Relaxed point defects in RbBrTe3Ba3 (P4/mmm)

Each is one defect in a periodic cell, named by the atoms that it adds and removes. Nearby atoms may have rearranged, and its site needn't be the most stable one. Unless it was free, the lattice is the bulk crystal's, which may come from another functional.

One Br vacancy (Ba24Br7Rb8Te24, net moment 1 μB), relaxed in r2SCAN+rVV10:
63
Lattice="9.8714 9.8714 0 0 19.7427 0 9.8714 9.8714 13.9935" pbc="T T T"
Rb 0.014 0.014 0
Rb 0.014 4.922 0
Rb 4.922 4.922 0
Br 2.468 7.413 0
Br 7.404 7.404 0
Rb 0.006 9.877 0
Rb 4.93 9.877 0
Br 2.468 12.339 0
Br 7.394 12.339 0
Rb 0.006 14.801 0
Rb 4.93 14.801 0
Br 2.468 17.265 0
Br 7.404 17.275 0
Rb 4.922 19.757 0
Br 7.413 22.211 0
Te 4.935 4.935 3.521
Ba 2.468 7.405 3.481
Ba 7.404 7.404 3.477
Te 4.937 9.871 3.52
Te 9.872 9.872 3.521
Ba 2.468 12.339 3.482
Ba 7.402 12.339 3.481
Ba 12.339 12.339 3.547
Te 4.937 14.808 3.52
Te 9.872 14.807 3.521
Ba 2.468 17.274 3.481
Ba 7.404 17.275 3.477
Te 4.935 19.743 3.521
Te 9.871 19.742 3.52
Ba 7.405 22.211 3.481
Te 9.871 24.679 3.52
Ba 4.943 4.943 6.997
Te 7.404 7.404 6.997
Ba 4.936 9.871 6.997
Ba 9.864 9.864 6.997
Te 7.406 12.339 6.997
Te 12.339 12.339 6.997
Ba 4.936 14.807 6.997
Ba 9.864 14.814 6.997
Te 7.404 17.275 6.997
Te 12.339 17.273 6.997
Ba 4.943 19.735 6.997
Ba 9.871 19.743 6.997
Te 7.402 22.211 6.997
Te 12.339 22.211 6.997
Ba 9.871 24.678 6.997
Te 12.339 27.148 6.997
Ba 12.339 12.339 10.446
Te 9.872 9.872 10.473
Te 9.872 14.807 10.473
Te 14.807 14.807 10.473
Ba 12.339 17.276 10.513
Ba 17.275 17.275 10.516
Te 9.871 19.742 10.474
Te 14.808 19.742 10.474
Ba 12.339 22.211 10.511
Ba 17.274 22.211 10.513
Te 9.871 24.679 10.474
Te 14.808 24.679 10.474
Ba 12.339 27.145 10.513
Ba 17.275 27.146 10.516
Te 14.807 29.614 10.473
Ba 17.276 32.082 10.513
